Relaxed structures: amorphous Ge30Ga15Se55

A learned potential made each cell by melting and quenching, and DFT then relaxed it at 0 K.

A cell of the glass, with its volume free (Ga14Ge29Se53), relaxed in r2SCAN+rVV10:
96
Lattice="13.8029 0 0 0 13.8029 0 0 0 13.8029" pbc="T T T"
Se 11.579 2.044 0.064
Ge 9.19 3.083 0.194
Se 10.75 12.305 0.201
Ge 3.991 11.007 0.29
Ge 3.883 13.638 0.384
Se 5.864 3.715 0.677
Se 7.75 7.132 0.826
Se 10.768 8.914 0.952
Se 6.263 13.461 1.072
Ga 2.955 7.288 1.396
Se 2.009 3.194 1.504
Se 0.199 10.582 1.567
Ge 10.084 6.689 1.697
Ge 11.042 0.424 2.025
Ga 6.589 1.754 2.008
Se 0.684 6.81 2.062
Se 3.466 9.551 2.134
Ga 6.69 5.487 2.185
Ga 4.112 3.892 2.352
Ge 6.447 8.814 2.372
Se 13.781 0.464 2.459
Se 8.852 2.253 2.517
Ga 12.028 9.691 2.756
Se 7.745 10.863 2.874
Ga 0.73 4.675 3.065
Se 4.388 6.176 3.057
Ga 1.072 12.247 3.151
Se 3.442 12.826 3.206
Se 12.389 3.666 3.469
Se 5.174 2.44 4.012
Se 11.024 11.611 3.973
Se 7.617 5.264 4.365
Ge 13.296 1.701 4.459
Ge 7.193 7.652 4.531
Se 12.638 8.161 4.531
Ge 1.231 8.802 4.717
Ge 3.521 0.817 4.769
Ge 9.022 10.472 4.776
Ge 6.725 13.119 4.894
Se 2.225 4.469 5.167
Se 9.386 8.243 5.38
Se 0.941 11.449 5.413
Se 8.157 1.384 5.696
Ge 1.585 2.162 5.69
Ga 12.479 12.042 5.927
Se 5.523 8.593 6.023
Se 11.892 0.623 6.065
Se 7.913 11.634 6.622
Se 4.733 13.637 6.63
Se 12.65 4.66 6.946
Ga 1.022 5.568 7.096
Ge 12.224 8.208 7.116
Ga 6.333 1.641 7.245
Se 1.081 8.011 7.173
Se 5.332 3.766 7.442
Ge 9.238 13.716 7.479
Se 9.113 4.83 7.638
Se 11.759 10.692 7.758
Se 1.267 1.629 7.946
Ga 6.578 8.661 8.115
Ge 12.607 2.795 8.591
Ga 7.049 4.754 8.806
Se 8.737 9.004 9.031
Se 1.865 11.486 9.108
Se 7.358 0.555 9.153
Se 2.206 5.194 9.241
Ge 3.315 2.847 9.301
Se 5.831 6.746 9.429
Ge 10.618 4.559 9.518
Se 5.197 10.156 9.746
Ge 13.073 11.896 9.771
Se 12.434 6.659 9.946
Ge 2.763 9.303 9.966
Ge 13.733 4.579 10.095
Se 11.042 0.17 10.266
Ge 8.967 2.184 10.343
Ge 7.711 7.762 10.82
Se 7.226 4.083 11.172
Ge 9.104 5.704 11.16
Ge 6.42 11.952 11.23
Ga 2.259 12.236 11.374
Se 12.613 10.11 11.467
Se 4.394 13.403 11.541
Se 3.28 2.73 11.887
Ge 5.566 8.624 11.886
Ge 10.567 0.332 12.497
Se 8.284 1.066 12.512
Ge 12.725 7.08 12.466
Se 2.442 10.048 12.46
Se 0.58 13.501 12.542
Se 13.784 4.587 12.576
Se 3.524 6.499 12.998
Ge 2.326 4.452 13.089
Se 10.605 5.698 13.096
Ga 13.065 11.63 13.251
Se 6.307 10.514 13.355

A cell of the glass, with its volume free (Ga16Ge31Se57), relaxed in r2SCAN+rVV10:
104
Lattice="14.09 0 0 0 14.09 0 0 0 14.09" pbc="T T T"
Ge 13.375 5.861 0.126
Ga 8.342 8.717 0.138
Ga 10.978 0.261 0.412
Se 3.287 9.402 0.408
Se 11.07 4.52 0.488
Se 7.722 6.382 0.873
Se 5.523 13.654 0.88
Se 7.954 10.751 1.235
Ga 11.842 10.115 1.283
Se 3.692 5.99 1.392
Se 1.087 12.564 1.417
Se 2.532 2.106 1.502
Ga 10.098 6.467 1.535
Se 12.998 1.106 1.617
Se 9.057 0.712 1.681
Ge 1.579 10.336 1.842
Se 13.817 8.859 1.961
Ga 12.298 3.354 2.217
Ga 4.796 1.378 2.331
Ga 2.27 4.305 2.404
Se 14.031 5.086 2.477
Se 6.086 3.369 2.557
Se 5.899 8.883 3.052
Ga 7.435 7.049 3.203
Se 10.922 10.93 3.334
Ge 8.319 10.346 3.698
Se 9.781 7.148 3.815
Se 2.775 10.39 3.86
Ge 2.387 7.368 4.03
Se 11.051 3.131 4.22
Se 4.196 0.244 4.33
Se 7.714 12.739 4.398
Se 0.674 1.344 4.596
Ge 5.162 3.847 4.709
Se 2.818 4.696 4.704
Ge 4.737 7.823 4.824
Se 11.837 13.447 4.931
Se 6.403 5.959 5.214
Ge 12.5 1.585 5.335
Ge 11.888 9.806 5.281
Ge 0.745 10.561 5.313
Ge 9.575 13.14 5.726
Ge 11.474 5.646 5.789
Ge 5.289 1.554 5.998
Se 1.228 8.087 6.186
Se 4.929 9.452 6.55
Ga 1.526 0.413 6.631
Se 9.819 10.852 6.775
Se 9.21 1.044 6.913
Se 13.757 4.621 6.876
Se 2.084 12.072 6.87
Se 9.655 4.494 7.236
Ga 2.415 3.848 7.457
Ge 12.694 2.47 7.573
Se 3.533 1.361 7.65
Ge 3.148 8.43 7.689
Se 11.389 7.535 7.816
Ge 6.939 0.648 7.85
Se 13.17 10.472 8.134
Se 3.982 6.28 8.285
Se 0.045 0.858 8.525
Se 7.518 7.735 8.648
Ga 13.188 6.192 8.682
Ga 9.503 6.354 8.826
Ge 11.064 11.187 8.883
Ge 10.81 3.179 9.025
Se 6.761 2.872 9.073
Ge 0.817 11.886 9.143
Se 7.217 11.639 9.437
Ge 2.009 9.659 9.465
Se 11.001 13.327 9.788
Se 0.625 7.502 10.13
Se 2.225 3.658 10.157
Ga 2.528 6.018 10.197
Ga 8.212 9.544 10.221
Ge 8.587 13.744 10.155
Se 12.247 4.817 10.409
Se 10.521 9.646 10.602
Ge 8.722 2.676 10.712
Ge 14.01 2.931 10.683
Ge 6.737 6.462 10.786
Se 3.94 9.894 10.801
Se 4.652 14.029 10.911
Se 9.057 5.407 11.05
Ge 5.244 2.36 11.156
Ge 5.985 11.953 11.679
Se 0.628 0.052 12.082
Se 3.783 6.728 12.134
Se 7.021 8.7 12.172
Se 0.488 10.298 12.216
Se 11.23 1.509 12.456
Se 8.316 12.827 12.526
Ge 2.787 11.089 12.634
Ge 3.149 0.031 13.033
Se 7.033 2.526 13.003
Se 0.49 3.781 13.128
Ge 2.98 2.81 13.174
Ga 13.431 1.644 13.366
Ga 13.985 12.245 13.425
Ge 4.694 4.764 13.483
Se 11.599 12.013 13.788
Ge 2.091 7.209 13.923
Ge 7.507 0.429 14.029
Se 10.78 8.283 14.077

A cell of the glass, with its volume free (Ga14Ge29Se53), relaxed in r2SCAN+rVV10:
96
Lattice="13.698 0 0 0 13.698 0 0 0 13.698" pbc="T T T"
Ge 13.127 10.556 0.032
Ga 9.675 8.587 0.091
Ga 5.467 3.521 0.332
Se 12.102 8.308 0.347
Se 4.733 11.438 0.327
Se 8.846 6.359 0.408
Ge 7.667 0.888 0.545
Se 5.072 1.234 0.99
Se 8.437 10.376 1.104
Se 2.119 8.73 1.396
Ge 2.819 12.908 1.367
Ge 6.92 7.122 1.508
Ge 11.247 2.501 1.652
Ge 3.446 6.111 1.839
Se 2.126 3.91 1.883
Se 11.973 4.76 1.911
Ge 1.104 10.895 1.879
Se 12.968 0.886 2.07
Se 5.813 5.036 2.284
Se 9.391 2.023 2.996
Ge 7.575 9.19 2.977
Ge 0.206 4.407 3.268
Se 4.2 11.94 3.342
Ge 5.32 0.626 3.571
Ge 8.737 4.278 3.882
Se 13.596 10.301 3.876
Se 9.815 8.811 4.044
Ge 10.518 11.314 4.082
Se 0.518 6.473 4.327
Ge 2.96 6.505 4.32
Se 3.063 1.276 4.431
Se 7.969 12.295 4.421
Se 13.685 2.536 4.718
Ge 6.17 10.498 4.806
Se 7.119 6.775 5.178
Se 3.359 8.625 5.241
Ge 2.756 12.719 5.199
Se 10.776 5.061 5.398
Se 7.363 3.154 5.847
Ge 0.446 11.772 5.821
Se 3.725 4.748 5.885
Se 10.451 1.084 6.09
Ga 8.663 8.342 6.138
Ga 11.872 3.046 6.192
Ge 5.783 0.33 6.448
Se 10.816 11.174 6.681
Ga 8.516 11.836 6.737
Ge 7.235 5.325 7.037
Ge 1.376 4.114 7.242
Se 7.183 9.866 7.177
Se 4.284 12.092 7.162
Ga 2.17 8.289 7.276
Ge 12.146 13.291 7.437
Ga 8.723 1.837 7.535
Ge 9.705 5.448 7.524
Se 4.311 1.93 7.721
Se 1.083 10.346 7.73
Se 10.343 7.757 7.85
Se 0.544 6.507 7.888
Ge 4.882 5.335 7.988
Se 7.542 13.508 8.233
Se 12.71 3.059 8.469
Se 1.163 0.18 8.678
Ga 3.508 13.672 8.916
Se 3.92 7.388 8.972
Ga 10.841 4.23 9.292
Se 8.945 2.783 9.692
Ge 4.762 3.463 9.718
Se 2.252 3.738 9.706
Ga 1.951 6.137 9.849
Se 11.427 13.074 9.849
Se 7.194 6.658 10.208
Ga 9.462 7.385 10.156
Se 12.587 9.046 10.169
Se 5.788 10.382 10.225
Ge 13.692 12.769 10.435
Ge 6.722 1.523 10.911
Se 2.618 9.911 11.11
Se 4.167 0.245 11.194
Se 10.881 5.727 11.266
Ge 6.852 8.677 11.408
Ge 0.34 10.493 11.397
Se 9.205 9.412 11.478
Ga 12.69 7.346 11.779
Ga 5.603 12.134 11.869
Se 1.215 6.502 12.15
Se 7.776 13.15 12.067
Se 0.752 0.322 12.378
Se 3.896 4.521 12.569
Se 7.532 3.083 12.878
Ge 1.534 3.919 12.942
Se 10.858 2.01 13.03
Se 5.423 7.805 13.2
Ga 3.483 9.492 13.32
Se 11.203 11.952 13.393
Ge 12.407 0.273 13.538

A cell of the glass, with its volume free (Ga16Ge31Se57), relaxed in r2SCAN+rVV10:
104
Lattice="14.0497 0 0 0 14.0497 0 0 0 14.0497" pbc="T T T"
Ge 12.936 2.644 0.061
Ge 4.538 5.97 0.338
Ge 9.714 9.574 0.292
Ga 13.831 11.201 0.262
Se 7.198 1.215 0.613
Ga 2.467 9.067 0.725
Ge 3.066 12.575 0.829
Se 0.759 13.379 0.897
Se 6.808 11.239 1.001
Ge 4.942 2.32 1.055
Se 1.034 7.176 1.417
Se 10.374 13.207 1.622
Se 9.686 3.618 1.833
Ga 6.389 13.373 1.939
Ge 12.72 7.946 2.162
Se 4.089 0.101 2.279
Ge 8.02 5.637 2.325
Se 2.974 10.746 2.338
Ge 13.345 2.602 2.579
Se 4.048 5.575 2.573
Se 13.266 10.461 2.557
Se 9.693 9.343 2.741
Se 1.69 2.678 2.765
Ge 7.853 2.107 2.896
Ge 5.983 4.017 2.92
Ga 11.025 11.379 3.037
Ge 7.507 10.451 3.141
Se 6.139 8.506 3.581
Se 12.462 0.762 3.832
Se 12.833 4.638 3.843
Ge 10.537 4.19 4.008
Se 7.054 13.9 4.18
Se 9.26 6.124 4.663
Ge 1.662 2.219 5.09
Se 10.368 12.447 5.13
Ge 7.824 11.855 5.233
Se 5.796 4.307 5.392
Se 9.629 2.559 5.472
Se 3.575 0.968 5.734
Se 14.015 7.862 5.781
Ge 5.476 8.975 5.809
Ge 13.557 1.186 5.903
Se 3.551 7.539 5.891
Ge 1.926 9.54 5.905
Se 2.096 4.407 6.049
Ga 8.148 4.391 5.988
Se 4.798 11.199 6.241
Se 0.305 13.087 6.623
Se 10.643 8.915 6.746
Ga 5.232 2.333 6.805
Ga 0.276 5.84 6.967
Ga 10.289 11.231 7.238
Se 7.1 8.074 7.321
Se 7.18 1.105 7.433
Se 12.202 4.938 7.647
Ge 12.973 9.477 7.695
Ga 12.547 2.499 7.811
Se 8.16 4.928 8.326
Se 8.146 11.908 8.294
Ga 2.299 3.79 8.409
Ge 5.694 5.85 8.445
Ge 3.535 7.636 8.475
Se 2.005 9.684 8.494
Ga 4.026 11.111 8.562
Ga 1.349 13.874 8.602
Ga 8.242 2.572 8.95
Se 4.506 3.196 8.982
Ge 10.373 7.601 8.963
Se 11.717 11.967 8.995
Se 3.777 13.52 9.049
Se 1.619 6.064 9.084
Ga 7.311 9.761 9.068
Se 0.627 2.179 9.222
Se 10.644 1.847 9.324
Se 12.699 8.059 9.833
Ge 12.938 5.504 10.158
Ga 9.69 11.602 10.212
Se 5.352 10.187 10.328
Se 9.184 9.191 10.516
Se 0.777 12.494 10.537
Se 6.156 6.417 10.835
Se 7.74 2.676 11.318
Ge 3.913 7.543 11.444
Ga 2.893 13.417 11.38
Ge 12.848 13.888 11.378
Ge 10.212 3.027 11.537
Ge 5.524 4.091 11.711
Ge 10.972 5.434 11.808
Se 8.725 12.851 12.023
Se 2.613 1.53 12.375
Se 12.2 11.683 12.577
Se 2.961 5.365 12.666
Ge 0.638 7.043 12.917
Se 1.169 9.796 12.905
Se 4.169 12.04 12.874
Ge 0.411 0.929 13.044
Se 10.955 1.529 13.269
Se 12.838 4.982 13.44
Se 8.055 8.121 13.638
Ge 10.078 11.955 13.71
Se 11.706 8.256 13.829
Se 6.594 4.875 13.896
Se 4.653 8.318 13.856
Ge 9.873 6.392 14.02

A cell of the glass, with its volume free (Ga14Ge29Se53), relaxed in r2SCAN+rVV10:
96
Lattice="13.6896 0 0 0 13.6896 0 0 0 13.6896" pbc="T T T"
Ge 10.054 6.341 0.017
Se 1.828 7.411 0.013
Se 11.514 13.194 0.133
Ge 1.835 0.361 0.255
Ge 11.717 3.492 0.262
Se 6.772 1.387 0.451
Ga 13.138 11.34 0.525
Se 12.121 9.126 0.551
Ge 7.992 9.67 0.564
Se 1.163 3.593 0.912
Ge 3.794 3.931 0.916
Se 3.705 12.53 1.298
Ge 8.205 3.124 1.444
Ge 8.335 13.29 1.486
Se 11.746 5.457 1.577
Ga 11.476 1.537 1.705
Ge 2.142 5.726 1.748
Ge 10.195 9.543 1.819
Ga 5.142 0.631 2.127
Se 6.335 8.942 2.215
Se 6.919 4.832 2.426
Se 0.568 10.857 2.673
Se 3.92 2.513 2.944
Se 9.49 1.956 3.047
Se 0.708 6.862 3.315
Se 10.285 11.533 3.288
Se 13.105 0.786 3.36
Ga 2.588 12.081 3.372
Se 10.038 7.868 3.542
Se 6.729 13.164 3.642
Ga 6.143 10.825 3.781
Ga 12.63 12.132 3.955
Ge 7.461 7.63 4.224
Ge 6.456 3.202 4.296
Se 4.498 7.017 4.517
Se 2.316 0.257 4.823
Se 3.942 10.625 4.811
Se 12.313 4.196 5.124
Ga 2.166 6.598 5.107
Ge 10.033 9.831 5.285
Ga 12.322 1.898 5.405
Ge 4.859 4.845 5.42
Se 7.493 9.845 5.577
Se 8.6 4.287 5.661
Se 2.491 4.227 5.783
Se 10.372 0.598 6.228
Se 12.881 11.447 6.187
Ge 4.354 12.773 6.268
Ga 0.973 12.964 6.591
Ge 7.943 6.264 7.115
Ga 9.077 2.481 7.156
Se 1.905 7.823 7.22
Se 0.193 1.477 7.302
Ge 11.408 4.958 7.269
Se 5.521 5.51 7.697
Se 6.914 1.517 7.78
Se 2.675 11.974 7.988
Se 11.494 8.206 8.105
Ge 6.15 11.507 8.094
Ge 2.438 5.214 8.172
Ga 11.748 0.964 8.292
Se 8.658 11.799 8.291
Ge 13.645 7.376 8.632
Ga 5.557 3.313 8.724
Se 13.625 4.978 8.734
Se 3.281 2.44 8.908
Se 10.656 3.006 8.923
Se 5.804 9.227 8.935
Se 8.557 5.598 9.377
Se 12.026 12.69 9.67
Ge 2.971 0.064 10.012
Ge 10.137 7.306 10.008
Ge 3.353 9.058 9.955
Ga 6.962 1.004 10.226
Se 5.408 12.822 10.22
Ge 8.679 9.286 10.43
Ge 9.694 12.328 10.356
Se 4.177 6.74 10.743
Se 0.566 8.32 10.693
Se 0.257 1.908 11.092
Se 6.16 3.195 11.064
Se 9.027 0.674 11.335
Ge 6.314 10.26 11.282
Ge 3.573 3.22 11.49
Ge 1.699 6.192 11.472
Se 11.495 6.28 11.658
Se 10.289 10.548 11.779
Ga 12.948 13.606 11.824
Se 3.965 9.998 12.294
Ge 13.57 4.036 12.365
Se 0.982 11.966 12.446
Se 7.493 8.108 12.469
Se 3.782 1.009 12.559
Se 9.347 3.803 13.132
Ge 4.408 7.648 13.1
Se 7.052 11.722 13.66

A cell of the glass, with its volume free (Ga16Ge31Se57), relaxed in r2SCAN+rVV10:
104
Lattice="14.0894 0 0 0 14.0894 0 0 0 14.0894" pbc="T T T"
Se 4.445 10.319 0.107
Se 11.268 4.912 0.228
Ge 9.126 10.465 0.251
Se 13.229 8.309 0.449
Se 11.537 11.486 0.679
Ga 3.463 12.267 1.137
Se 10.326 1.327 1.168
Ge 2.549 6.365 1.234
Se 7.88 12.496 1.23
Se 8.006 3.76 1.343
Se 5.132 6.39 1.331
Se 14.021 2.017 1.497
Ga 10.149 13.157 1.799
Ge 8.294 7.107 1.954
Ge 10.709 6.085 2.311
Se 8.808 9.422 2.487
Se 1.484 12.015 2.457
Ge 12.721 7.513 2.634
Se 2.467 8.515 2.705
Se 4.912 13.389 2.749
Ge 11.995 1.885 2.78
Ge 6.455 4.84 2.821
Ge 6.597 10.96 2.891
Ge 4.983 8.111 3.2
Se 4.838 3.091 3.291
Se 1.616 4.949 3.361
Ge 11.03 4.027 3.622
Se 11.887 9.393 3.764
Ge 0.791 7.149 3.863
Ge 2.97 12.901 4.048
Se 10.717 12.694 4.13
Ge 12.847 0.014 4.208
Ga 3.674 4.632 4.632
Se 1.982 0.787 4.876
Ge 8.591 13.862 4.905
Se 9.37 2.917 5.039
Se 4.853 6.647 5.285
Se 7.565 11.466 5.26
Ge 6.916 5.021 5.42
Se 12.372 4.781 5.555
Se 3.577 11.26 5.672
Ga 13.051 9.366 5.82
Se 0.051 11.552 5.881
Se 8.731 6.847 6.044
Se 5.733 0.781 6.061
Se 0.592 7.632 6.149
Ga 5.581 12.37 6.27
Se 12.817 1.126 6.474
Ga 3.466 1.441 6.606
Ge 11.21 2.852 6.565
Se 2.926 3.784 6.816
Ge 11.967 12.398 7.04
Se 9.326 0.047 7.326
Ge 10.893 6.203 7.266
Se 11.221 9.712 7.435
Se 5.98 9.029 8.008
Ga 7.133 0.313 8.078
Ga 7.429 7.101 8.137
Ge 1.299 11.459 8.076
Se 6.509 4.92 8.369
Se 10.332 3.898 8.587
Se 2.771 0.478 8.737
Se 14.078 3.723 8.679
Ga 4.151 4.886 8.686
Se 2.908 6.921 8.695
Se 5.925 12.401 8.726
Ge 7.764 10.647 8.954
Se 0.437 9.166 9.198
Se 13.336 12.575 9.216
Ga 12.408 10.288 9.447
Se 6.737 1.974 9.742
Ga 4.458 8.345 9.822
Ga 1.446 2.287 9.899
Se 9.006 7.595 9.889
Ge 12.271 3.934 10.229
Ga 4.493 1.308 10.295
Se 3.547 10.595 10.414
Se 3.45 3.529 10.713
Ge 1.109 5.961 10.802
Ge 11.205 13.983 10.803
Se 12.44 6.345 10.871
Ga 1.398 9.7 11.362
Se 11.196 10.032 11.458
Se 7.292 10.438 11.558
Ge 1.679 13.227 11.574
Se 9.009 13.341 11.641
Se 0.275 1.181 11.662
Se 5.323 7.109 11.672
Ge 7.467 7.974 11.661
Ga 7.938 1.34 11.855
Ge 11.54 2.199 11.999
Se 9.251 3.355 11.956
Ge 5.083 11.378 12.192
Ge 4.851 13.995 12.293
Se 1.898 7.689 12.442
Ge 12.061 12.054 12.434
Se 0.427 11.439 12.832
Se 0.718 4.659 13.273
Ge 7.429 4.699 13.273
Ga 13.004 6.315 13.304
Se 8.793 7.031 13.444
Se 6.302 1.231 13.588
Se 2.907 14.078 13.682
Ge 13.015 3.15 13.81
